Relaxed surfaces of Sc2SeS2 (Fddd)

Miller indices refer to the conventional cell with roughly a = 10.6 Å, b = 7.5 Å, c = 22.4 Å. A slab's termination, or an adsorbate's site, needn't be the most stable one. Unless it was free, the lattice is the bulk crystal's, which may come from another functional.

A (100) slab (16 S, 16 Sc and 8 Se atoms), relaxed in r2SCAN:
40
Lattice="7.4208 0 0 -3.7104 11.145 0 0 0 23.2652" pbc="T T F"
S 2.63 1.07 7.25
S 2.936 4.502 7.25
Se -0.971 8.351 7.51
Se 2.826 8.367 7.51
S 6.586 1.054 7.692
S -1.02 4.518 7.692
Sc 4.587 6.436 7.714
Sc -2.732 10.282 7.714
Sc 4.533 2.678 7.779
Sc 1.033 2.895 7.779
Sc 2.757 8.312 10.134
Sc -0.902 8.406 10.134
S 4.687 6.553 10.186
S -2.832 10.165 10.186
Sc 6.496 0.88 10.294
Sc -0.93 4.692 10.294
Se 0.979 2.794 10.362
Se 4.587 2.778 10.362
S 0.866 6.559 10.391
S 0.989 10.158 10.391
S 6.432 0.987 12.875
S -0.866 4.586 12.875
Se -0.979 8.351 12.903
Se 2.834 8.367 12.903
Sc 0.93 6.453 12.971
Sc 0.925 10.265 12.971
S 2.832 0.98 13.079
Sc 0.902 2.739 13.131
Sc 4.663 2.833 13.131
S 2.733 4.592 13.079
Sc -1.033 8.25 15.486
Sc 2.888 8.467 15.486
Sc 2.732 0.863 15.551
Sc 2.834 4.709 15.551
S 1.02 6.627 15.573
S 0.835 10.091 15.573
Se 0.971 2.794 15.755
Se 4.595 2.778 15.755
S 4.485 6.643 16.015
S -2.63 10.075 16.015

A (013) slab (32 S, 32 Sc and 16 Se atoms), relaxed in r2SCAN:
80
Lattice="10.8078 0 0 0 15.7517 0 0 0 22.9684" pbc="T T F"
Se 1.298 1.314 7.184
S 9.659 3.903 7.246
Se 4.106 9.19 7.184
S 6.552 11.778 7.246
Se 6.711 1.253 7.421
Se 9.501 9.129 7.421
S 3.836 3.749 7.581
S 1.195 6.53 7.608
S 6.921 6.735 7.59
S 1.567 11.624 7.581
S 4.209 14.406 7.608
S 9.291 14.611 7.59
Sc 3.916 1.287 7.672
Sc 9.494 1.39 7.722
Sc 1.321 3.886 7.721
Sc 9.401 6.396 7.699
Sc 1.488 9.163 7.672
Sc 6.718 9.266 7.722
Sc 4.083 11.761 7.721
Sc 6.811 14.272 7.699
S 4.158 1.285 10.13
Sc 4.046 3.923 10.088
Sc 6.718 6.519 10.072
Se 4.032 6.612 10.133
S 1.246 9.161 10.13
Sc 1.358 11.798 10.088
Sc 9.494 14.395 10.072
Se 1.372 14.488 10.133
S 9.325 1.254 10.199
Sc 6.744 1.376 10.157
S 1.448 4.012 10.22
Sc 1.365 6.582 10.184
S 6.886 9.13 10.199
Sc 9.467 9.251 10.157
S 3.956 11.888 10.22
Sc 4.039 14.457 10.184
S 6.611 3.935 10.271
Se 9.457 6.538 10.277
S 9.6 11.81 10.271
Se 6.755 14.414 10.277
Se 9.457 3.96 12.691
S 1.448 6.486 12.749
S 6.611 6.563 12.697
Se 6.755 11.836 12.691
S 3.956 14.362 12.749
S 9.6 14.439 12.697
Sc 9.467 1.246 12.812
S 1.246 1.337 12.838
S 6.886 1.368 12.77
Sc 1.365 3.916 12.785
Se 4.032 3.885 12.835
Sc 6.744 9.122 12.812
S 4.158 9.213 12.838
S 9.325 9.244 12.77
Se 1.372 11.761 12.835
Sc 4.039 11.792 12.785
Sc 6.718 3.978 12.896
Sc 4.046 6.575 12.88
Sc 9.494 11.854 12.896
Sc 1.358 14.451 12.88
Sc 6.718 1.232 15.246
Sc 1.321 6.612 15.247
Sc 9.494 9.108 15.246
Sc 4.083 14.488 15.247
Sc 1.488 1.335 15.296
Sc 9.401 4.102 15.27
Sc 3.916 9.211 15.296
Sc 6.811 11.978 15.27
S 6.921 3.762 15.378
S 1.195 3.967 15.361
S 3.836 6.749 15.387
S 9.291 11.638 15.378
S 4.209 11.843 15.361
S 1.567 14.625 15.387
Se 9.501 1.369 15.547
Se 6.711 9.245 15.547
S 9.659 6.595 15.722
S 6.552 14.471 15.722
Se 4.106 1.308 15.784
Se 1.298 9.184 15.784

A (001) slab (8 S, 8 Sc and 4 Se atoms), relaxed in r2SCAN:
20
Lattice="6.5551 0 0 -2.3547 6.1176 0 0 0 24.2854" pbc="T T F"
S 1.438 0.161 7.532
S 3.94 2.898 7.532
Sc -0.589 1.529 7.781
Sc -1.766 4.588 9.234
Sc 2.689 1.529 9.282
Se 0.531 3.133 9.417
Se 2.492 6.043 9.417
S 1.499 0.033 11.122
S 3.878 3.026 11.122
Sc -0.589 1.529 11.378
Sc -1.766 4.588 12.907
S 0.322 3.092 13.163
S 2.701 6.084 13.163
Se 1.708 0.074 14.868
Se 3.669 2.985 14.868
Sc 1.512 4.588 15.004
Sc -0.589 1.529 15.051
Sc -1.766 4.588 16.504
S 0.26 3.219 16.754
S 2.763 5.957 16.754

A (012) slab (32 S, 32 Sc and 16 Se atoms), relaxed in r2SCAN:
80
Lattice="10.8078 0 0 5.4039 13.3895 0 0 0 26.9253" pbc="T T F"
S 4.408 0.241 7.097
S 9.136 0.494 7.531
Sc 6.652 0.245 7.849
Se 12.199 11.115 7.922
Se 6.717 11.432 7.921
Sc 9.493 11.488 8.141
Sc 14.794 11.501 8.207
S 9.268 8.988 8.646
S 4.209 8.97 8.738
S 6.509 6.353 8.757
Sc 6.798 8.863 8.809
S 12.361 6.324 9.197
Se 4.089 3.832 9.277
Sc 4.051 6.46 9.326
Se 9.459 3.952 9.459
Sc 12.288 3.925 9.699
Sc 6.674 4.097 9.76
Sc 9.426 1.308 9.918
S 6.837 1.509 10.041
S 1.213 1.336 10.095
S 9.337 11.996 10.605
S 14.996 12.087 10.593
Sc 6.771 12.171 10.573
Sc 9.481 9.444 11.082
Se 12.184 9.558 11.16
Se 6.755 9.54 11.311
Sc 4.056 9.583 11.255
Sc 12.174 6.924 11.651
S 9.598 6.964 11.808
S 3.965 7.052 11.758
S 12.05 4.344 12.125
Sc 9.463 4.413 12.141
S 6.881 4.328 12.21
Sc 6.743 1.732 12.624
Sc 1.345 1.815 12.629
Se 4.046 1.839 12.594
Se 9.443 1.781 12.617
Sc 9.472 12.582 13.137
S 6.886 12.705 13.114
S 12.029 12.645 13.277
S 9.587 10.021 13.648
S 14.73 9.961 13.811
Sc 12.144 10.084 13.788
Se 12.166 7.438 14.331
Sc 4.058 7.462 14.296
Se 6.769 7.495 14.308
Sc 9.469 7.545 14.301
S 9.331 4.949 14.716
S 4.162 4.933 14.8
Sc 6.748 4.864 14.784
S 6.613 2.313 15.117
S 1.439 2.224 15.168
Sc 4.038 2.353 15.274
Se 14.861 13.126 15.614
Sc 6.752 13.083 15.671
Se 9.431 13.108 15.765
Sc 12.135 13.222 15.844
S 6.62 10.579 16.333
S 12.278 10.67 16.32
Sc 14.845 10.495 16.352
S 4.191 7.941 16.83
S 9.374 7.767 16.884
Sc 6.785 7.969 17.007
Sc 9.537 5.18 17.166
Sc 3.923 5.352 17.226
Se 6.753 5.324 17.466
Sc 1.353 2.817 17.599
Se 12.123 5.445 17.648
S 3.851 2.953 17.728
Sc 9.414 0.414 18.116
S 1.195 0.307 18.187
S 9.702 2.924 18.168
S 6.944 0.288 18.28
Sc 6.822 11.165 18.718
Sc 12.123 11.179 18.784
Se 14.899 11.234 19.004
Se 9.416 11.552 19.003
Sc 9.56 9.031 19.076
S 7.076 8.782 19.395
S 11.804 9.036 19.829
